Relaxed point defects in HgCd5O6 (C2/m)

Each is one defect in a periodic cell, named by the atoms that it adds and removes. Nearby atoms may have rearranged, and its site needn't be the most stable one. Unless it was free, the lattice is the bulk crystal's, which may come from another functional.

One interstitial Ga atom (Cd30GaHg6O36), relaxed in r2SCAN with the lattice free:
73
Lattice="0.076 10.083 0.0597 8.8537 -4.9748 -0.1408 10.0948 0.0097 -11.1471" pbc="T T T"
Cd 13.032 1.738 -11.149
Cd 10.439 6.848 -11.107
Cd 15.902 3.71 -11.037
Hg 15.627 -0.5 -10.763
O 17.036 1.788 -10.174
O 17.273 -1.74 -9.897
O 14.034 3.414 -9.767
O 11.039 8.585 -9.814
O 11.177 1.846 -9.701
O 11.044 5.189 -9.69
O 16.893 5.171 -9.652
O 14.125 6.954 -9.749
O 13.782 0.136 -9.625
Cd 11.949 0.087 -8.359
Cd 14.941 1.741 -8.424
Cd 12.062 3.455 -8.378
Cd 9.119 5.089 -8.431
Cd 15.003 5.175 -8.361
Cd 12.038 6.755 -8.356
Cd 9.125 1.703 -8.329
Cd 9.094 8.453 -8.348
Cd 14.817 -1.629 -8.227
O 12.816 -1.739 -7.091
O 10.098 0.05 -7.064
O 7.229 5.043 -7.149
O 13.123 5.081 -7.099
O 13.028 1.739 -6.956
O 10.102 3.41 -7.025
O 9.994 6.83 -7.034
O 7.1 8.303 -7.033
O 7.067 1.753 -6.851
Cd 13.807 -3.295 -5.703
Hg 8.05 -0.042 -5.712
Cd 8.17 3.497 -5.72
Cd 10.942 -1.609 -5.637
Cd 11.059 1.755 -5.65
Hg 11.038 5.133 -5.634
Cd 8.062 6.751 -5.584
Hg 5.083 5.101 -5.538
Cd 5.155 8.432 -5.516
O 11.903 -3.226 -4.263
O 9.22 1.895 -4.279
O 12.061 3.424 -4.289
O 5.951 3.471 -4.293
O 8.947 -1.611 -4.225
O 5.888 0.074 -4.163
O 11.861 0.068 -4.193
O 8.894 5.088 -4.127
O 6.179 6.854 -4.15
Cd 7.185 1.761 -3.498
Cd 10.109 3.498 -2.95
Cd 9.924 -3.309 -2.919
Cd 6.951 -1.62 -2.852
Cd 9.96 0.086 -2.911
Cd 4.052 0.012 -2.793
Cd 4.047 3.394 -2.786
Cd 7.012 5.044 -2.834
Cd 4.103 6.711 -2.827
O 4.98 -1.788 -1.553
O 7.883 0.092 -1.569
O 7.617 2.954 -1.559
O 7.952 -3.412 -1.455
O 2.149 -0.015 -1.49
O 5.127 5.081 -1.516
O 4.925 1.725 -1.379
O 1.951 3.334 -1.402
O 2.069 6.79 -1.408
Ga 6.701 1.406 -0.897
Hg 0.023 0.077 -0.005
Cd 0.094 3.397 0.008
Hg 3.014 5.092 -0.012
Cd 6.022 6.738 -0.044
Cd 2.997 8.436 -0.012
